Relaxed structures from a DFT study of CCHC adsorbed on Rh(111) precovered with 4.0 I per nm²

They can include metastable forms and reference structures, such as a clean host or a free molecule. Learned potentials proposed many of the starting structures, and made any amorphous part.

A slab (C3HI4Rh64), relaxed in rev-vdW-DF2 with the first 32 atoms held:
72
Lattice="10.7803 0 0 -5.3901 9.336 0 0 0 22.5" pbc="T T F"
Rh 0 1.556 6
Rh 2.695 1.556 6
Rh 5.39 1.556 6
Rh 8.085 1.556 6
Rh -1.347 3.89 6
Rh 1.347 3.89 6
Rh 4.043 3.89 6
Rh 6.738 3.89 6
Rh -2.695 6.224 6
Rh 0 6.224 6
Rh 2.695 6.224 6
Rh 5.39 6.224 6
Rh -4.043 8.558 6
Rh -1.348 8.558 6
Rh 1.348 8.558 6
Rh 4.043 8.558 6
Rh 1.347 0.778 8.2
Rh 4.043 0.778 8.2
Rh 6.738 0.778 8.2
Rh 9.433 0.778 8.2
Rh 0 3.112 8.2
Rh 2.695 3.112 8.2
Rh 5.39 3.112 8.2
Rh 8.085 3.112 8.2
Rh -1.347 5.446 8.2
Rh 1.347 5.446 8.2
Rh 4.043 5.446 8.2
Rh 6.738 5.446 8.2
Rh -2.695 7.78 8.2
Rh 0 7.78 8.2
Rh 2.695 7.78 8.2
Rh 5.39 7.78 8.2
Rh 2.705 0 10.373
Rh 1.34 2.329 10.375
Rh 4.037 2.331 10.366
Rh 6.739 2.325 10.373
Rh 9.424 2.345 10.379
Rh -2.698 4.686 10.368
Rh 0.005 4.673 10.374
Rh 2.693 4.689 10.383
Rh 5.384 4.652 10.353
Rh -4.015 7.003 10.365
Rh -1.353 7.002 10.393
Rh 1.344 7.002 10.404
Rh 4.025 7.026 10.352
Rh -0.004 9.326 10.358
Rh 2.685 9.33 10.365
Rh 5.388 9.321 10.379
Rh 0.004 1.592 12.541
Rh 8.057 1.603 12.549
Rh -1.368 3.899 12.544
Rh 4.069 3.859 12.546
Rh 6.718 3.851 12.506
Rh 5.386 6.125 12.482
Rh -1.358 8.579 12.547
Rh 2.664 1.527 12.551
Rh 5.402 1.562 12.561
Rh 1.336 3.917 12.55
Rh 0.032 6.225 12.567
Rh -4.058 8.609 12.61
Rh 1.318 8.557 12.557
Rh 2.692 6.231 12.684
Rh 4.027 8.584 12.66
Rh -2.754 6.254 12.819
C 4.128 7.01 13.832
C 6.514 7.14 13.854
C 5.339 6.65 14.556
I 2.674 3.139 14.726
I 5.386 0.002 14.762
I 9.466 1.032 14.78
I -1.201 5.326 14.807
H 5.37 5.906 15.359

A slab (C3HI4Rh64), relaxed in rev-vdW-DF2 with the first 32 atoms held:
72
Lattice="10.7803 0 0 -5.3901 9.336 0 0 0 22.5" pbc="T T F"
Rh 0 1.556 6
Rh 2.695 1.556 6
Rh 5.39 1.556 6
Rh 8.085 1.556 6
Rh -1.347 3.89 6
Rh 1.347 3.89 6
Rh 4.043 3.89 6
Rh 6.738 3.89 6
Rh -2.695 6.224 6
Rh 0 6.224 6
Rh 2.695 6.224 6
Rh 5.39 6.224 6
Rh -4.043 8.558 6
Rh -1.348 8.558 6
Rh 1.348 8.558 6
Rh 4.043 8.558 6
Rh 1.347 0.778 8.2
Rh 4.043 0.778 8.2
Rh 6.738 0.778 8.2
Rh 9.433 0.778 8.2
Rh 0 3.112 8.2
Rh 2.695 3.112 8.2
Rh 5.39 3.112 8.2
Rh 8.085 3.112 8.2
Rh -1.347 5.446 8.2
Rh 1.347 5.446 8.2
Rh 4.043 5.446 8.2
Rh 6.738 5.446 8.2
Rh -2.695 7.78 8.2
Rh 0 7.78 8.2
Rh 2.695 7.78 8.2
Rh 5.39 7.78 8.2
Rh 0.024 0.003 10.353
Rh 2.691 0.012 10.367
Rh 5.377 0.003 10.372
Rh 8.071 0.018 10.353
Rh -1.337 2.326 10.381
Rh 1.342 2.336 10.398
Rh 4.026 2.343 10.358
Rh 6.731 2.339 10.364
Rh -0.001 4.66 10.379
Rh 2.694 4.673 10.393
Rh 5.382 4.658 10.374
Rh 8.079 4.676 10.379
Rh -1.339 7.001 10.374
Rh 1.359 7 10.373
Rh 4.028 6.979 10.365
Rh 6.723 7.009 10.372
Rh 2.695 1.577 12.547
Rh 8.032 1.558 12.547
Rh -2.676 6.203 12.542
Rh 0.006 6.239 12.545
Rh -1.303 8.554 12.547
Rh 1.309 8.602 12.514
Rh 3.944 8.62 12.482
Rh 5.377 1.544 12.558
Rh -1.329 3.887 12.552
Rh 1.321 3.857 12.564
Rh 4.057 3.886 12.554
Rh 6.717 3.93 12.557
Rh 5.434 6.211 12.604
Rh -0.001 1.552 12.688
Rh -4.022 8.55 12.661
Rh 2.741 6.262 12.814
C 4.263 7.126 13.847
C 5.344 9.25 13.831
C 4.43 8.383 14.556
I 8.106 3.116 14.736
I 4.031 2.329 14.759
I 1.164 5.381 14.792
I -2.499 7.622 14.79
H 3.778 8.722 15.369

A slab (C3HI4Rh64), relaxed in rev-vdW-DF2 with the first 32 atoms held:
72
Lattice="10.7803 0 0 -5.3901 9.336 0 0 0 22.5" pbc="T T F"
Rh 0 1.556 6
Rh 2.695 1.556 6
Rh 5.39 1.556 6
Rh 8.085 1.556 6
Rh -1.347 3.89 6
Rh 1.347 3.89 6
Rh 4.043 3.89 6
Rh 6.738 3.89 6
Rh -2.695 6.224 6
Rh 0 6.224 6
Rh 2.695 6.224 6
Rh 5.39 6.224 6
Rh -4.043 8.558 6
Rh -1.348 8.558 6
Rh 1.348 8.558 6
Rh 4.043 8.558 6
Rh 1.347 0.778 8.2
Rh 4.043 0.778 8.2
Rh 6.738 0.778 8.2
Rh 9.433 0.778 8.2
Rh 0 3.112 8.2
Rh 2.695 3.112 8.2
Rh 5.39 3.112 8.2
Rh 8.085 3.112 8.2
Rh -1.347 5.446 8.2
Rh 1.347 5.446 8.2
Rh 4.043 5.446 8.2
Rh 6.738 5.446 8.2
Rh -2.695 7.78 8.2
Rh 0 7.78 8.2
Rh 2.695 7.78 8.2
Rh 5.39 7.78 8.2
Rh 2.704 0.021 10.349
Rh 10.758 0.005 10.351
Rh 1.34 2.326 10.374
Rh 4.051 2.329 10.365
Rh 6.736 2.324 10.355
Rh 9.413 2.333 10.376
Rh -2.693 4.665 10.355
Rh 0.004 4.668 10.382
Rh 2.688 4.681 10.369
Rh 5.373 4.666 10.372
Rh -1.349 7.019 10.378
Rh 1.341 7.015 10.406
Rh 4.044 7.019 10.38
Rh 6.744 6.977 10.367
Rh -0.006 9.332 10.379
Rh 2.703 9.33 10.4
Rh 5.39 1.587 12.535
Rh 8.084 1.604 12.55
Rh 4.071 3.906 12.536
Rh 6.721 3.897 12.515
Rh -2.716 6.185 12.543
Rh 2.68 6.256 12.546
Rh -4.051 8.454 12.475
Rh -0.001 1.618 12.591
Rh 2.692 1.577 12.644
Rh -1.35 3.857 12.561
Rh 1.329 3.932 12.55
Rh 5.402 6.168 12.578
Rh 0.014 6.254 12.571
Rh 1.327 8.546 12.589
Rh -1.365 8.554 12.67
Rh 4.067 8.596 12.829
C 2.591 0.004 13.815
C 0.208 0.166 13.839
C -4.011 9.005 14.542
I 6.707 0.858 14.732
I -1.364 5.44 14.739
I 2.647 3.243 14.772
I 3.962 6.792 14.83
H -4.046 8.272 15.356

A slab (C3HI4Rh64), relaxed in rev-vdW-DF2 with the first 32 atoms held:
72
Lattice="10.7803 0 0 -5.3901 9.336 0 0 0 22.5" pbc="T T F"
Rh 0 1.556 6
Rh 2.695 1.556 6
Rh 5.39 1.556 6
Rh 8.085 1.556 6
Rh -1.347 3.89 6
Rh 1.347 3.89 6
Rh 4.043 3.89 6
Rh 6.738 3.89 6
Rh -2.695 6.224 6
Rh 0 6.224 6
Rh 2.695 6.224 6
Rh 5.39 6.224 6
Rh -4.043 8.558 6
Rh -1.348 8.558 6
Rh 1.348 8.558 6
Rh 4.043 8.558 6
Rh 1.347 0.778 8.2
Rh 4.043 0.778 8.2
Rh 6.738 0.778 8.2
Rh 9.433 0.778 8.2
Rh 0 3.112 8.2
Rh 2.695 3.112 8.2
Rh 5.39 3.112 8.2
Rh 8.085 3.112 8.2
Rh -1.347 5.446 8.2
Rh 1.347 5.446 8.2
Rh 4.043 5.446 8.2
Rh 6.738 5.446 8.2
Rh -2.695 7.78 8.2
Rh 0 7.78 8.2
Rh 2.695 7.78 8.2
Rh 5.39 7.78 8.2
Rh 4.026 7.023 10.345
Rh 2.71 0.002 10.372
Rh 1.342 2.329 10.377
Rh 4.039 2.332 10.368
Rh 6.742 2.327 10.388
Rh 9.427 2.341 10.368
Rh 5.391 4.643 10.369
Rh -2.702 4.685 10.371
Rh 0.003 4.67 10.378
Rh 2.696 4.687 10.383
Rh -4.028 7.01 10.353
Rh -1.366 6.999 10.4
Rh 1.346 7.006 10.383
Rh -0.004 9.327 10.356
Rh 2.685 9.332 10.362
Rh 5.39 9.324 10.377
Rh 0.006 1.601 12.543
Rh 8.069 1.576 12.535
Rh 4.062 3.856 12.547
Rh 5.389 6.127 12.476
Rh 0.01 6.22 12.533
Rh -1.353 8.567 12.549
Rh 2.668 1.532 12.554
Rh 5.398 1.558 12.565
Rh 6.73 3.848 12.566
Rh -1.339 3.93 12.552
Rh 1.321 3.938 12.56
Rh -4.052 8.617 12.596
Rh 1.318 8.551 12.557
Rh 4.035 8.578 12.639
Rh 2.685 6.228 12.679
Rh -2.718 6.272 12.844
C 4.128 7.008 13.817
C 6.513 7.168 13.845
C 5.339 6.666 14.543
I 2.656 3.154 14.725
I 9.509 0.926 14.781
I -2.553 4.508 14.845
I -0.011 9.287 14.758
H 5.372 5.926 15.349

A slab (I4Rh64), relaxed in rev-vdW-DF2 with the first 32 atoms held:
68
Lattice="10.7803 0 0 -5.3901 9.336 0 0 0 22.5" pbc="T T F"
Rh 0 1.556 6
Rh 2.695 1.556 6
Rh 5.39 1.556 6
Rh 8.085 1.556 6
Rh -1.347 3.89 6
Rh 1.347 3.89 6
Rh 4.043 3.89 6
Rh 6.738 3.89 6
Rh -2.695 6.224 6
Rh 0 6.224 6
Rh 2.695 6.224 6
Rh 5.39 6.224 6
Rh -4.043 8.558 6
Rh -1.348 8.558 6
Rh 1.348 8.558 6
Rh 4.043 8.558 6
Rh 1.347 0.778 8.2
Rh 4.043 0.778 8.2
Rh 6.738 0.778 8.2
Rh 9.433 0.778 8.2
Rh 0 3.112 8.2
Rh 2.695 3.112 8.2
Rh 5.39 3.112 8.2
Rh 8.085 3.112 8.2
Rh -1.347 5.446 8.2
Rh 1.347 5.446 8.2
Rh 4.043 5.446 8.2
Rh 6.738 5.446 8.2
Rh -2.695 7.78 8.2
Rh 0 7.78 8.2
Rh 2.695 7.78 8.2
Rh 5.39 7.78 8.2
Rh 0.007 -0.001 10.37
Rh 2.69 0.007 10.378
Rh 5.379 0.004 10.386
Rh 8.081 0.01 10.371
Rh 1.35 2.345 10.385
Rh 4.037 2.336 10.367
Rh 6.732 2.331 10.376
Rh 9.428 2.336 10.361
Rh -0.003 4.667 10.378
Rh 2.699 4.669 10.375
Rh 5.391 4.66 10.386
Rh 8.079 4.671 10.377
Rh -4.045 7.006 10.36
Rh -1.346 7.004 10.374
Rh 1.343 7.004 10.361
Rh 4.034 6.994 10.37
Rh 0 1.541 12.524
Rh -1.329 3.892 12.539
Rh -2.714 6.209 12.54
Rh -0.019 6.246 12.544
Rh 5.363 6.235 12.524
Rh -1.319 8.561 12.55
Rh 1.359 8.575 12.523
Rh 4.036 8.558 12.518
Rh 5.396 1.534 12.571
Rh 8.095 1.505 12.561
Rh 2.665 1.565 12.565
Rh 1.328 3.867 12.553
Rh 4.054 3.91 12.569
Rh 6.717 3.922 12.552
Rh 2.731 6.262 12.561
Rh -4.104 8.581 12.563
I 4.041 2.332 14.744
I 8.137 3.095 14.71
I 1.328 5.518 14.711
I -2.757 7.746 14.708
